Relaxed crystal structures

CoHfS3 (P4/mmm), relaxed in r2SCAN+rVV10:
{"group": "P4/mmm", "cell": {"a": 3.285, "c": 7.213}, "sites": [["Co", "1a", 0, 0, 0], ["Hf", "1d", 0.5, 0.5, 0.5], ["S", "1c", 0.5, 0.5, 0], ["S", "2g", 0, 0, 0.3096]]}

CoHfS3 (C2/m), relaxed in r2SCAN+rVV10:
{"group": "C2/m", "cell": {"a": 6.415, "b": 10.953, "c": 6.365, "beta": 113.09}, "sites": [["Hf", "4g", 0, 0.3228, 0], ["Co", "4i", 0.1373, 0, 0.3531], ["S", "4i", 0.7506, 0, 0.2566], ["S", "8j", 0.2714, 0.1685, 0.2403]]}

CoHfS3 (P21/m), relaxed in r2SCAN+rVV10:
{"group": "P2_1/m", "cell": {"a": 8.925, "b": 3.682, "c": 6.366, "beta": 93.63}, "sites": [["Hf", "2e", 0.1705, 0.25, 0.0728], ["Co", "2e", 0.4119, 0.75, 0.6128], ["S", "2e", -0.0174, 0.25, 0.7618], ["S", "2e", 0.3284, 0.75, 0.9376], ["S", "2e", 0.3363, 0.25, 0.4273]]}

CoHfS3 (C2/m), relaxed in r2SCAN+rVV10:
{"group": "C2/m", "cell": {"a": 15.772, "b": 3.687, "c": 7.239, "beta": 103.56}, "sites": [["Co", "4i", 0.0841, 0, 0.7901], ["Hf", "4i", 0.344, 0, 0.6882], ["S", "4i", 0.1711, 0, 0.091], ["S", "4i", 0.1708, 0, 0.5715], ["S", "4i", 0.4974, 0, 0.2531]]}

CoHfS3 (P-3m1), relaxed in r2SCAN+rVV10:
{"group": "P-3m1", "cell": {"a": 3.647, "c": 17.864}, "sites": [["Co", "2d", "2/3", "1/3", 0.0448], ["S", "2d", "1/3", "2/3", 0.0826], ["S", "2d", "2/3", "1/3", 0.2557], ["Hf", "2c", 0, 0, 0.3358], ["S", "2d", "1/3", "2/3", 0.4159]]}

CoS (P63mc), relaxed in r2SCAN+rVV10:
{"group": "P6_3mc", "cell": {"a": 3.659, "c": 6.084}, "sites": [["Co", "2b", "1/3", "2/3", 0], ["S", "2b", "1/3", "2/3", 0.3729]]}

CoHfS3 (P21/m), relaxed in r2SCAN+rVV10:
{"group": "P2_1/m", "cell": {"a": 75.738, "b": 3.637, "c": 6.011, "beta": 89.56}, "sites": [["Hf", "2e", 0.0207, 0.75, -0.0022], ["Hf", "2e", 0.0622, 0.25, -0.0065], ["Hf", "2e", 0.1036, 0.75, -0.0108], ["Hf", "2e", 0.1451, 0.25, -0.0149], ["Hf", "2e", 0.1865, 0.75, -0.0182], ["Hf", "2e", 0.228, 0.25, -0.0211], ["Hf", "2e", 0.2694, 0.75, -0.0179], ["Hf", "2e", 0.3113, 0.25, -0.0257], ["S", "2e", 0.0069, 0.25, 0.7596], ["S", "2e", 0.0484, 0.75, 0.7552], ["S", "2e", 0.0898, 0.25, 0.7509], ["S", "2e", 0.1313, 0.75, 0.7468], ["S", "2e", 0.1728, 0.25, 0.7432], ["S", "2e", 0.2143, 0.75, 0.7403], ["S", "2e", 0.2558, 0.25, 0.7403], ["S", "2e", 0.2974, 0.75, 0.7412], ["S", "2e", 0.0345, 0.25, 0.2361], ["S", "2e", 0.076, 0.75, 0.2317], ["S", "2e", 0.1174, 0.25, 0.2275], ["S", "2e", 0.1589, 0.75, 0.2237], ["S", "2e", 0.2003, 0.25, 0.2204], ["S", "2e", 0.2416, 0.75, 0.2196], ["S", "2e", 0.2832, 0.25, 0.2169], ["S", "2e", 0.3237, 0.75, 0.2311], ["S", "2e", 0.3381, 0.25, 0.7288], ["S", "2e", 0.3801, 0.75, 0.7351], ["S", "2e", 0.4222, 0.25, 0.7309], ["S", "2e", 0.4641, 0.75, 0.7261], ["S", "2e", 0.3659, 0.25, 0.2341], ["S", "2e", 0.4081, 0.75, 0.2324], ["S", "2e", 0.4505, 0.25, 0.2285], ["S", "2e", 0.4929, 0.75, 0.2356], ["Co", "2e", 0.338, 0.25, 0.3614], ["Co", "2e", 0.38, 0.75, 0.3591], ["Co", "2e", 0.4224, 0.25, 0.356], ["Co", "2e", 0.4647, 0.75, 0.3534], ["Co", "2e", 0.3656, 0.25, 0.8571], ["Co", "2e", 0.408, 0.75, 0.8576], ["Co", "2e", 0.4501, 0.25, 0.8542], ["Co", "2e", 0.4914, 0.75, 0.8599]]}

CoHfS3 (P3m1), relaxed in r2SCAN+rVV10:
{"group": "P3m1", "cell": {"a": 3.655, "c": 141.46}, "sites": [["Hf", "1a", 0, 0, 0.0101], ["Hf", "1a", 0, 0, 0.0515], ["Hf", "1a", 0, 0, 0.093], ["Hf", "1a", 0, 0, 0.1344], ["Hf", "1a", 0, 0, 0.1758], ["Hf", "1a", 0, 0, 0.2172], ["Hf", "1a", 0, 0, 0.2586], ["Hf", "1a", 0, 0, 0.3001], ["Hf", "1a", 0, 0, 0.3415], ["Hf", "1a", 0, 0, 0.3829], ["Hf", "1a", 0, 0, 0.4243], ["Hf", "1a", 0, 0, 0.4657], ["Hf", "1a", 0, 0, 0.5072], ["Hf", "1a", 0, 0, 0.5486], ["Hf", "1a", 0, 0, 0.59], ["Hf", "1a", 0, 0, 0.6312], ["S", "1c", "2/3", "1/3", 0], ["S", "1c", "2/3", "1/3", 0.0414], ["S", "1c", "2/3", "1/3", 0.0829], ["S", "1c", "2/3", "1/3", 0.1243], ["S", "1c", "2/3", "1/3", 0.1657], ["S", "1c", "2/3", "1/3", 0.2071], ["S", "1c", "2/3", "1/3", 0.2486], ["S", "1c", "2/3", "1/3", 0.29], ["S", "1c", "2/3", "1/3", 0.3314], ["S", "1c", "2/3", "1/3", 0.3728], ["S", "1c", "2/3", "1/3", 0.4142], ["S", "1c", "2/3", "1/3", 0.4557], ["S", "1c", "2/3", "1/3", 0.4971], ["S", "1c", "2/3", "1/3", 0.5385], ["S", "1c", "2/3", "1/3", 0.58], ["S", "1c", "2/3", "1/3", 0.6213], ["S", "1b", "1/3", "2/3", 0.0202], ["S", "1b", "1/3", "2/3", 0.0616], ["S", "1b", "1/3", "2/3", 0.103], ["S", "1b", "1/3", "2/3", 0.1445], ["S", "1b", "1/3", "2/3", 0.1859], ["S", "1b", "1/3", "2/3", 0.2273], ["S", "1b", "1/3", "2/3", 0.2687], ["S", "1b", "1/3", "2/3", 0.3102], ["S", "1b", "1/3", "2/3", 0.3516], ["S", "1b", "1/3", "2/3", 0.393], ["S", "1b", "1/3", "2/3", 0.4344], ["S", "1b", "1/3", "2/3", 0.4758], ["S", "1b", "1/3", "2/3", 0.5173], ["S", "1b", "1/3", "2/3", 0.5587], ["S", "1b", "1/3", "2/3", 0.6001], ["S", "1b", "1/3", "2/3", 0.6417], ["Co", "1b", "1/3", "2/3", 0.6579], ["Co", "1a", 0, 0, 0.6779], ["Co", "1c", "2/3", "1/3", 0.699], ["Co", "1b", "1/3", "2/3", 0.72], ["Co", "1a", 0, 0, 0.7411], ["Co", "1c", "2/3", "1/3", 0.7621], ["Co", "1b", "1/3", "2/3", 0.7832], ["Co", "1a", 0, 0, 0.8042], ["Co", "1c", "2/3", "1/3", 0.8253], ["Co", "1b", "1/3", "2/3", 0.8464], ["Co", "1a", 0, 0, 0.8674], ["Co", "1c", "2/3", "1/3", 0.8885], ["Co", "1b", "1/3", "2/3", 0.9096], ["Co", "1a", 0, 0, 0.9307], ["Co", "1c", "2/3", "1/3", 0.9518], ["Co", "1b", "1/3", "2/3", 0.9731], ["S", "1a", 0, 0, 0.6624], ["S", "1c", "2/3", "1/3", 0.6834], ["S", "1b", "1/3", "2/3", 0.7044], ["S", "1a", 0, 0, 0.7255], ["S", "1c", "2/3", "1/3", 0.7465], ["S", "1b", "1/3", "2/3", 0.7676], ["S", "1a", 0, 0, 0.7887], ["S", "1c", "2/3", "1/3", 0.8097], ["S", "1b", "1/3", "2/3", 0.8308], ["S", "1a", 0, 0, 0.8519], ["S", "1c", "2/3", "1/3", 0.8729], ["S", "1b", "1/3", "2/3", 0.894], ["S", "1a", 0, 0, 0.9151], ["S", "1c", "2/3", "1/3", 0.9362], ["S", "1b", "1/3", "2/3", 0.9573], ["S", "1a", 0, 0, 0.9783]]}

CoHfS3 (Pnma), relaxed in r2SCAN+rVV10:
{"group": "Pnma", "cell": {"a": 5.936, "b": 3.624, "c": 18.826}, "sites": [["Hf", "4c", -0.0038, 0.25, 0.0854], ["Co", "4c", 0.3844, 0.25, 0.1949], ["S", "4c", 0.7627, 0.75, 0.0288], ["S", "4c", 0.2629, 0.75, 0.1337], ["S", "4c", 0.7582, 0.25, 0.1939]]}

ZnHfS3 (Pnma), no spin, relaxed in r2SCAN+rVV10:
{"group": "Pnma", "cell": {"a": 6.145, "b": 3.61, "c": 19.153}, "sites": [["Hf", "4c", -0.0006, 0.25, 0.0847], ["Zn", "4c", 0.4124, 0.25, 0.1982], ["S", "4c", 0.7742, 0.75, 0.0302], ["S", "4c", 0.267, 0.75, 0.1293], ["S", "4c", 0.7773, 0.25, 0.1922]]}

ZnHfS3 (P21/m), no spin, relaxed in r2SCAN+rVV10:
{"group": "P2_1/m", "cell": {"a": 8.927, "b": 3.722, "c": 6.504, "beta": 93.98}, "sites": [["Hf", "2e", 0.1692, 0.25, 0.0818], ["Zn", "2e", 0.3915, 0.75, 0.6211], ["S", "2e", -0.0131, 0.25, 0.7669], ["S", "2e", 0.328, 0.75, 0.9522], ["S", "2e", 0.339, 0.25, 0.4199]]}

CoHfS3 (R-3), relaxed in r2SCAN+rVV10:
{"group": "R-3", "cell": {"a": 6.23, "c": 16.818}, "sites": [["Co", "6c", 0, 0, 0.348], ["Hf", "6c", 0, 0, 0.1577], ["S", "18f", 0.3167, -0.0012, 0.2536]]}

CoHfS3 (P21/m), relaxed in HSE06+D3:
{"group": "P2_1/m", "cell": {"a": 8.653, "b": 3.617, "c": 6.159, "beta": 100.2}, "sites": [["Hf", "2e", 0.1682, 0.25, 0.1462], ["Co", "2e", 0.4602, 0.75, 0.7083], ["S", "2e", 0.0077, 0.25, 0.7562], ["S", "2e", 0.3493, 0.75, 1.038], ["S", "2e", 0.3327, 0.25, 0.5175]]}

CoHfS3 (P-3m1), relaxed in HSE06+D3:
{"group": "P-3m1", "cell": {"a": 3.688, "c": 17.303}, "sites": [["Co", "2d", "2/3", "1/3", 0.0502], ["S", "2d", "1/3", "2/3", 0.0905], ["S", "2d", "2/3", "1/3", 0.2568], ["Hf", "2c", 0, 0, 0.3377], ["S", "2d", "1/3", "2/3", 0.4186]]}

CoHfS3 (R-3m), relaxed in r2SCAN+rVV10:
{"group": "R-3m", "cell": {"a": 3.644, "c": 53.095}, "sites": [["Co", "6c", 0, 0, 0.1517], ["Hf", "6c", 0, 0, 0.0552], ["S", "6c", 0, 0, 0.1944], ["S", "6c", 0, 0, 0.305], ["S", "6c", 0, 0, 0.4156]]}
